Relaxed structures: Ra2CaBi2

In Ra2CaBi2, one Ra atom in 12 (5-fold site) was replaced by Rb, Sr or Cs. All runs used one cell of 30 atoms, in which the atoms and the lattice relaxed.

Ra2CaBi2 (Cc), relaxed in r2SCAN:
{"group": "Cc", "cell": {"a": 5.275, "b": 19.715, "c": 9.079, "beta": 90.0}, "sites": [["Bi", "4a", 0, 0.1732, 0.2303], ["Bi", "4a", 0.0001, 0.4399, 0.2934], ["Ca", "4a", 0.5, 0.0944, 0.1457], ["Ra", "4a", 0.0001, 0.2027, 0.8336], ["Ra", "4a", 0.4998, 0.4619, 0.9976]]}

Ra2CaBi2 (Cc), relaxed in PBEsol:
{"group": "Cc", "cell": {"a": 5.213, "b": 19.418, "c": 8.928, "beta": 90.01}, "sites": [["Bi", "4a", 0, 0.1742, 0.2319], ["Bi", "4a", 0.0001, 0.439, 0.2914], ["Ca", "4a", 0.5, 0.0947, 0.1462], ["Ra", "4a", 0.0001, 0.2025, 0.8338], ["Ra", "4a", 0.4999, 0.4623, 0.9973]]}

Rb substituting for Ra (5-fold site) in Ra2CaBi2 (Cc), 1 in 12, relaxed in r2SCAN:
30
Lattice="5.2726 0.0237 -9.0664 -7.9101 9.9182 -0.0265 7.9099 9.918 -0.0253" pbc="T T T"
Ca -0.046 11.829 -7.762
Ca 5.275 11.834 -7.809
Ca 10.59 11.86 -7.787
Bi 7.919 13.392 -7.086
Bi 2.624 13.349 -7.026
Bi 5.275 3.42 -6.753
Bi 0.001 8.719 -6.451
Bi 5.311 8.787 -6.446
Bi 10.509 8.776 -6.445
Ra 7.899 5.886 -6.054
Ra 5.259 15.813 -6.125
Ra 2.66 5.889 -6.046
Ra 2.626 10.642 -4.583
Ra -2.637 10.567 -4.528
Ra 7.922 10.857 -4.53
Ca 5.328 8.059 -3.255
Ca 2.569 17.964 -3.276
Ca 0.011 7.969 -3.228
Bi -2.692 6.551 -2.534
Bi 2.697 6.556 -2.493
Bi -0.008 16.358 -2.452
Bi -5.252 11.05 -1.876
Bi 0.006 11.079 -1.918
Bi 5.247 11.074 -1.907
Ra -2.689 13.937 -1.628
Ra 2.682 13.959 -1.608
Rb 0.005 4.131 -1.431
Ra -0.01 19.074 -0.072
Ra -2.646 9.143 -0.041
Ra 2.654 9.177 -0.04

Rb substituting for Ra (5-fold site) in Ra2CaBi2 (Cc), 1 in 12, relaxed in PBEsol:
30
Lattice="5.2111 0.0248 -8.9099 -7.8165 9.7727 -0.0268 7.816 9.7723 -0.0273" pbc="T T T"
Ca 5.216 11.669 -7.677
Ca -0.053 11.659 -7.619
Ca 10.47 11.693 -7.649
Bi 7.829 13.219 -6.959
Bi 2.59 13.169 -6.899
Bi 5.213 3.392 -6.588
Bi -0.001 8.575 -6.36
Bi 5.252 8.644 -6.357
Bi 10.385 8.634 -6.352
Ra 5.193 15.588 -6.034
Ra 2.627 5.818 -5.947
Ra 7.813 5.808 -5.949
Ra 2.599 10.474 -4.512
Ra 7.828 10.694 -4.46
Ra -2.609 10.389 -4.447
Ca 0.013 7.848 -3.172
Ca 5.271 7.933 -3.201
Ca 2.529 17.693 -3.218
Bi -2.661 6.441 -2.482
Bi 2.668 6.444 -2.436
Bi -0.009 16.086 -2.388
Bi -5.194 10.903 -1.858
Bi 0.008 10.932 -1.91
Bi 5.188 10.93 -1.894
Ra -2.661 13.716 -1.613
Ra 2.655 13.742 -1.593
Rb 0.005 4.083 -1.376
Ra -0.014 18.798 -0.078
Ra -2.615 9.023 -0.044
Ra 2.624 9.056 -0.047

Sr substituting for Ra (5-fold site) in Ra2CaBi2 (Cc), 1 in 12, relaxed in r2SCAN:
30
Lattice="5.2446 -0.0442 -9.1197 -7.8653 9.756 0.0492 7.8665 9.757 0.048" pbc="T T T"
Ca 0.011 11.586 -7.792
Ca 10.492 11.579 -7.795
Ca 5.232 11.551 -7.735
Bi 5.248 3.399 -7.158
Bi 7.86 13.099 -6.994
Bi 2.625 13.13 -6.949
Bi 5.225 8.548 -6.374
Bi -0.006 8.568 -6.384
Bi 10.515 8.568 -6.388
Ra 2.603 5.743 -6.007
Ra 7.865 5.79 -6.048
Ra 5.269 15.511 -5.947
Ra -2.612 10.574 -4.578
Ra 2.606 10.504 -4.531
Ra 7.871 10.499 -4.51
Ca -0.012 7.874 -3.176
Ca 5.201 7.885 -3.178
Ca 2.682 17.646 -3.144
Bi -2.568 6.255 -2.369
Bi 2.566 6.274 -2.372
Bi 0.008 16.144 -2.41
Bi -5.249 10.963 -1.852
Bi -0.015 10.904 -1.825
Bi 5.266 10.951 -1.848
Ra 2.61 13.686 -1.452
Sr 0.002 3.952 -1.424
Ra -2.608 13.708 -1.405
Ra -2.626 8.961 0.028
Ra 2.617 8.992 0.032
Ra 0.009 18.767 0.056

Sr substituting for Ra (5-fold site) in Ra2CaBi2 (Cc), 1 in 12, relaxed in PBEsol:
30
Lattice="5.1877 -0.0484 -8.9655 -7.7796 9.6085 0.0538 7.7803 9.609 0.0519" pbc="T T T"
Ca 0.012 11.414 -7.651
Ca 10.374 11.405 -7.65
Ca 5.177 11.378 -7.596
Bi 5.191 3.357 -7.021
Bi 7.773 12.917 -6.857
Bi 2.598 12.945 -6.811
Bi -0.004 8.416 -6.29
Bi 5.169 8.395 -6.278
Bi 10.399 8.414 -6.292
Ra 2.576 5.655 -5.9
Ra 7.779 5.7 -5.937
Ra 5.21 15.278 -5.832
Ra 2.578 10.328 -4.453
Ra -2.583 10.392 -4.5
Ra 7.783 10.323 -4.432
Ca -0.01 7.748 -3.114
Ca 5.138 7.758 -3.11
Ca 2.656 17.373 -3.07
Bi -2.54 6.145 -2.303
Bi 2.538 6.157 -2.309
Bi 0.007 15.891 -2.344
Bi -5.192 10.819 -1.836
Bi -0.012 10.756 -1.809
Bi 5.207 10.806 -1.831
Sr 0.001 3.88 -1.411
Ra -2.574 13.494 -1.378
Ra 2.578 13.473 -1.425
Ra -2.597 8.845 0.029
Ra 2.587 8.864 0.035
Ra 0.007 18.502 0.063

Cs substituting for Ra (5-fold site) in Ra2CaBi2 (Cc), 1 in 12, relaxed in r2SCAN:
30
Lattice="5.2826 0.0492 -9.059 -7.9239 9.9682 -0.0537 7.9244 9.9687 -0.0534" pbc="T T T"
Ca -0.053 11.9 -7.758
Ca 5.293 11.92 -7.839
Ca 10.609 11.931 -7.783
Bi 2.628 13.425 -7.067
Bi 7.938 13.487 -7.1
Bi 5.281 3.436 -6.675
Bi 0.004 8.78 -6.477
Bi 10.515 8.836 -6.466
Bi 5.332 8.855 -6.477
Ra 5.255 15.916 -6.184
Ra 7.917 5.922 -6.059
Ra 2.677 5.951 -6.077
Ra 2.643 10.703 -4.608
Ra 7.933 10.926 -4.563
Ra -2.648 10.593 -4.535
Ca 0.02 8.031 -3.259
Ca 5.361 8.119 -3.284
Ca 2.544 18.069 -3.325
Bi -2.718 6.642 -2.577
Bi 2.729 6.636 -2.543
Bi -0.009 16.435 -2.484
Bi 0.015 11.142 -1.952
Bi -5.263 11.086 -1.889
Bi 5.248 11.118 -1.923
Ra -2.694 14.009 -1.697
Ra 2.691 14.046 -1.638
Cs 0.004 4.145 -1.482
Ra -2.648 9.212 -0.066
Ra 2.662 9.225 -0.073
Ra -0.016 19.16 -0.117

Cs substituting for Ra (5-fold site) in Ra2CaBi2 (Cc), 1 in 12, relaxed in PBEsol:
30
Lattice="5.2244 0.0504 -8.8803 -7.8351 9.8235 -0.0539 7.8358 9.8241 -0.0553" pbc="T T T"
Ca 5.239 11.758 -7.686
Ca -0.064 11.733 -7.589
Ca 10.499 11.77 -7.622
Bi 7.855 13.315 -6.96
Bi 2.596 13.24 -6.924
Bi 5.22 3.41 -6.477
Bi 0.001 8.633 -6.372
Bi 5.277 8.709 -6.377
Bi 10.398 8.692 -6.359
Ra 5.192 15.692 -6.09
Ra 2.645 5.885 -5.973
Ra 7.838 5.847 -5.945
Ra 2.619 10.528 -4.525
Ra 7.843 10.763 -4.482
Ra -2.623 10.403 -4.439
Ca 2.503 17.798 -3.251
Ca 0.023 7.902 -3.188
Ca 5.311 7.992 -3.219
Bi -2.689 6.533 -2.515
Bi 2.704 6.523 -2.477
Bi -0.011 16.164 -2.405
Bi -5.214 10.947 -1.868
Bi 0.017 10.996 -1.945
Bi 5.198 10.983 -1.907
Ra -2.669 13.783 -1.696
Ra 2.668 13.826 -1.631
Cs 0.005 4.102 -1.413
Ra -2.619 9.106 -0.066
Ra 2.636 9.115 -0.08
Ra -0.021 18.894 -0.12
